Relaxed point defects in MgAl2S4 (Pnma)

Each is one defect in a periodic cell, named by the atoms that it adds and removes. Nearby atoms may have rearranged, and its site needn't be the most stable one. Unless it was free, the lattice is the bulk crystal's, which may come from another functional.

Br in place of one S atom (Al32BrMg16S63, charge -1), relaxed in HSE06:
112
Lattice="0 -7.2327 -11.8494 0 7.2327 -11.8494 12.5517 -7.2327 0" pbc="T T T"
Al 12.54 -7.217 -23.68
Al 1.059 -1.836 -21.274
Al 6.28 -3.62 -20.735
Al 11.489 -5.424 -20.202
S 7.336 -1.816 -19.476
S 7.201 -5.431 -19.381
S 4.297 -3.663 -19.329
S 4.335 0.011 -19.284
S 10.582 -7.215 -19.211
S 10.559 -3.666 -19.193
S 0.93 1.81 -19.137
S 1.071 -1.814 -19.042
Al 5.205 -5.431 -18.31
Mg 9.229 -5.424 -17.775
Mg 3.322 -1.841 -17.768
Al 0.005 -0.011 -17.798
Al 7.342 -1.794 -17.239
S 11.63 -9.058 -16.451
S 11.501 -5.426 -16.549
S 1.972 -0.041 -16.365
S 2.001 -3.563 -16.324
S 8.24 -7.263 -16.247
S 8.247 -3.575 -16.238
S 5.35 -1.812 -16.163
S 5.215 -5.422 -16.071
Al 1.057 -1.811 -15.347
Mg 2.946 1.819 -14.853
Mg 9.601 -9.019 -14.84
Al 6.264 -7.228 -14.814
Mg 2.934 -5.406 -14.805
Al 6.274 -3.612 -14.814
Mg 9.582 -1.79 -14.803
Al 6.284 0.003 -14.809
Al 11.471 -5.385 -14.322
S 7.329 -9.03 -13.554
S 7.196 -5.425 -13.464
S 7.32 -1.81 -13.537
S 4.291 -7.188 -13.381
S 4.304 -3.644 -13.38
S 4.307 0.059 -13.417
S 7.2 1.822 -13.449
S 4.296 3.588 -13.396
S 10.495 -10.897 -13.299
S 10.563 -7.174 -13.343
S 10.545 -3.62 -13.316
S 0.925 1.847 -13.284
S 0.891 -5.394 -13.182
S 10.555 0.039 -13.242
S 1.043 -1.805 -13.106
S 1.055 5.439 -13.089
Al 5.213 -5.421 -12.374
Al 5.21 1.822 -12.378
Al 12.43 -10.8 -11.912
Al 12.549 -7.17 -11.918
Mg 9.25 -5.413 -11.865
Al 12.536 -3.606 -11.88
Mg 3.351 -1.736 -11.88
Mg 3.328 -9.044 -11.846
Mg 9.201 1.791 -11.811
Al 7.359 -9.04 -11.314
Al 7.357 -1.817 -11.303
S 11.501 -5.368 -10.69
S 11.497 -12.634 -10.587
S 11.613 -9.041 -10.567
S 11.624 -1.798 -10.503
S 2.039 -0.021 -10.541
S 1.979 -7.282 -10.416
Br 2.05 -3.614 -10.409
S 1.988 3.65 -10.449
S 8.263 -10.809 -10.292
S 8.275 -7.266 -10.309
S 8.256 -3.599 -10.305
S 8.278 -0.061 -10.28
S 5.367 -9.037 -10.239
S 5.363 -1.815 -10.236
S 5.239 -5.444 -10.138
S 5.23 1.805 -10.145
Al 0.433 -0.718 -9.086
Mg 9.643 -9.004 -8.854
Al 6.311 -7.238 -8.883
Al 6.28 -3.631 -8.881
Al 6.293 -0.01 -8.889
Mg 2.914 1.788 -8.922
Mg 2.997 -5.536 -8.827
Mg 9.665 -1.941 -8.816
Al 11.713 -5.867 -8.433
S 7.348 -1.827 -7.628
S 7.216 -5.429 -7.532
S 10.693 -3.858 -7.469
S 4.3 -3.67 -7.464
S 4.314 0.025 -7.478
S 1.038 -1.811 -7.158
S 10.452 -7.278 -7.119
S 1.017 1.802 -7.129
Al 5.238 -5.423 -6.45
Al 12.545 -3.653 -5.969
Mg 3.3 -1.791 -5.95
Al 12.54 -10.824 -5.931
Mg 9.278 -5.396 -5.935
Al 0.004 -0.047 -5.849
Al 7.328 -1.81 -5.397
S 11.513 -5.431 -4.635
S 11.627 -9.074 -4.497
S 1.996 -3.581 -4.524
S 8.227 -7.252 -4.36
S 8.256 -3.573 -4.388
S 1.999 -0.05 -4.432
S 5.345 -1.806 -4.314
S 5.229 -5.414 -4.22
Al 1.081 -1.834 -3.47
Al 6.279 -3.608 -2.958
Al 11.462 -5.434 -2.424
